Relaxed structures: Pm-3m YPd3(111) on P-3m1 ZrS2(0001)

3 cells of YPd3(111) on 7 of ZrS2(0001), with [11-2] along [5-4-10]; the film is strained by −2.7% and −2.7% in the plane and +2.3% along its normal. The learned potential PET-MAD placed the film on the substrate, for up to three pairs of terminations. DFT then relaxed up to 6 Å on each side of the interface, with the rest of the substrate held and the rest of the film rigid, and the same atoms of each slab alone.

The interface (45 Pd, 56 S, 15 Y and 28 Zr atoms), relaxed in r2SCAN+rVV10:
144
Lattice="-1.8389 9.5554 0 -7.3558 -6.3703 0 0 0 46.08" pbc="T T F"
S -7.357 -2.131 6.851
S -3.679 -2.131 6.851
S -5.518 1.054 6.851
S -1.84 1.054 6.851
S -7.357 4.239 6.851
S -3.679 4.239 6.851
S -1.84 7.425 6.851
Zr -5.521 -3.198 8.289
Zr -7.359 -0.012 8.289
Zr -3.682 -0.012 8.289
Zr -5.521 3.173 8.289
Zr -1.843 3.173 8.289
Zr -3.682 6.358 8.289
Zr -1.843 9.543 8.289
S -7.356 -4.251 9.723
S -5.517 -1.066 9.723
S -1.839 -1.066 9.723
S -7.356 2.119 9.723
S -3.678 2.119 9.723
S -5.517 5.305 9.723
S -1.839 5.305 9.723
S -7.356 -2.123 12.645
S -3.678 -2.123 12.645
S -5.517 1.062 12.645
S -1.839 1.062 12.645
S -7.356 4.247 12.645
S -3.678 4.247 12.645
S -1.839 7.432 12.645
Zr -5.517 -3.185 14.086
Zr -7.356 0 14.086
Zr -3.678 0 14.086
Zr 0 0 14.086
Zr -5.517 3.185 14.086
Zr -1.839 3.185 14.086
Zr -3.678 6.37 14.086
S -7.356 -4.247 15.526
S -5.517 -1.062 15.526
S -1.839 -1.062 15.526
S -7.356 2.123 15.526
S -3.678 2.123 15.526
S -5.517 5.309 15.526
S -1.839 5.309 15.526
S -7.356 -2.123 18.501
S -3.678 -2.123 18.501
S -5.517 1.062 18.501
S -1.839 1.062 18.501
S -7.356 4.247 18.501
S -3.678 4.247 18.501
S -1.839 7.432 18.501
Zr -5.517 -3.185 19.942
Zr -7.356 0 19.942
Zr -3.678 0 19.942
Zr 0 0 19.942
Zr -5.517 3.185 19.942
Zr -1.839 3.185 19.942
Zr -3.678 6.37 19.942
S -7.356 -4.247 21.383
S -5.517 -1.062 21.383
S -1.839 -1.062 21.383
S -7.356 2.123 21.383
S -3.678 2.123 21.383
S -5.517 5.309 21.383
S -1.839 5.309 21.383
S -3.67 -2.172 24.274
S -7.314 -2.089 24.286
S -5.539 1.021 24.306
S -1.777 1.067 24.311
S -7.39 4.277 24.284
S -3.702 4.306 24.309
S -1.838 7.441 24.373
Zr -3.644 -0.056 25.647
Zr -5.513 -3.175 25.73
Zr -5.576 3.18 25.653
Zr -1.811 3.259 25.666
Zr -7.38 -0.01 25.789
Zr -9.166 3.193 25.784
Zr -3.683 6.405 25.798
S -3.675 2.123 27.009
S -7.351 -4.202 27.295
S -5.472 -1.071 27.289
S -1.854 -0.992 27.289
S -7.297 2.118 27.291
S -5.545 5.294 27.293
S -1.872 5.278 27.297
Y -1.84 7.441 29.265
Y -5.517 -3.179 29.381
Pd -4.604 -0.527 29.541
Pd -0.922 2.66 29.535
Pd -5.517 4.255 29.543
Pd -7.35 -1.036 29.555
Pd -1.906 -0.052 29.574
Pd -6.459 1.685 29.572
Y -3.683 2.13 29.633
Pd -8.303 3.723 29.552
Pd -2.679 4.761 29.569
Pd -4.587 6.888 29.558
Pd -7.045 -2.649 31.878
Pd -4.306 -2.118 31.879
Y -6.154 0.011 31.932
Pd -3.386 0.523 31.917
Y -0.618 1.063 31.931
Pd -8 2.128 31.876
Pd -5.227 2.674 31.919
Pd -2.443 3.201 31.916
Pd -7.062 4.796 31.876
Y -4.294 5.327 31.933
Pd -1.538 5.868 31.878
Pd -3.361 7.957 31.877
Pd -6.756 -4.235 34.297
Pd -5.836 -1.581 34.297
Y -3.078 -1.05 34.297
Pd -7.675 0.543 34.297
Pd -4.917 1.074 34.297
Pd -2.159 1.605 34.297
Y -6.756 3.197 34.297
Pd -3.997 3.728 34.297
Y -1.239 4.259 34.297
Pd -5.836 5.851 34.297
Pd -3.078 6.382 34.297
Pd -2.159 9.037 34.297
Y -5.531 -3.172 36.66
Pd -7.361 -1.038 36.709
Pd -4.625 -0.512 36.709
Pd -1.844 0.024 36.709
Pd -6.449 1.595 36.709
Y -3.692 2.137 36.66
Pd -0.932 2.656 36.709
Pd -8.303 3.735 36.709
Pd -5.522 4.271 36.709
Pd -2.786 4.796 36.709
Pd -4.61 6.903 36.709
Y -1.853 7.445 36.66
Pd -7.064 -2.639 39.011
Pd -4.307 -2.11 39.012
Pd -3.384 0.549 39.011
Pd -7.985 2.137 39.012
Pd -5.225 2.67 39.011
Pd -2.468 3.199 39.012
Pd -7.062 4.796 39.011
Pd -1.545 5.858 39.011
Pd -3.386 7.978 39.011
Y -6.14 0.018 39.236
Y -0.624 1.08 39.236
Y -4.302 5.327 39.236

The strained slab of Pm-3m YPd3(111) alone (45 Pd and 15 Y atoms), relaxed in r2SCAN+rVV10:
60
Lattice="-1.8389 9.5554 0 -7.3558 -6.3703 0 0 0 23.04" pbc="T T F"
Y -5.506 -3.177 6.635
Y -3.667 2.131 6.636
Y -1.828 7.44 6.635
Pd -7.36 -1.061 6.796
Pd -4.593 -0.521 6.787
Pd -1.843 0 6.796
Pd -6.433 1.615 6.796
Pd -0.916 2.677 6.796
Pd -8.271 3.726 6.787
Pd -5.521 4.247 6.795
Pd -2.754 4.788 6.787
Pd -4.594 6.924 6.795
Pd -7.035 -2.649 9.119
Pd -4.299 -2.117 9.117
Y -6.131 0.011 9.137
Pd -3.375 0.55 9.117
Y -0.614 1.073 9.137
Pd -7.977 2.129 9.117
Pd -5.196 2.66 9.119
Pd -2.46 3.191 9.117
Pd -7.053 4.797 9.117
Y -4.292 5.32 9.137
Pd -1.536 5.859 9.117
Pd -3.357 7.969 9.119
Pd -6.745 -4.237 11.522
Pd -5.825 -1.582 11.522
Y -3.067 -1.051 11.522
Pd -7.664 0.541 11.522
Pd -4.906 1.072 11.522
Pd -2.147 1.603 11.522
Y -6.745 3.195 11.522
Pd -3.986 3.726 11.522
Y -1.228 4.257 11.522
Pd -5.825 5.85 11.522
Pd -3.067 6.381 11.522
Pd -2.147 9.035 11.522
Y -5.52 -3.174 13.885
Pd -7.35 -1.04 13.934
Pd -4.614 -0.514 13.934
Pd -1.833 0.022 13.934
Pd -6.438 1.593 13.934
Y -3.681 2.135 13.885
Pd -0.921 2.655 13.934
Pd -8.292 3.733 13.934
Pd -5.511 4.269 13.934
Pd -2.775 4.795 13.934
Pd -4.599 6.902 13.934
Y -1.842 7.443 13.885
Pd -7.053 -2.641 16.236
Pd -4.296 -2.112 16.237
Pd -3.373 0.547 16.236
Pd -7.974 2.135 16.237
Pd -5.214 2.668 16.236
Pd -2.457 3.197 16.237
Pd -7.051 4.794 16.236
Pd -1.534 5.856 16.236
Pd -3.375 7.977 16.236
Y -6.129 0.016 16.461
Y -0.613 1.078 16.461
Y -4.29 5.325 16.461
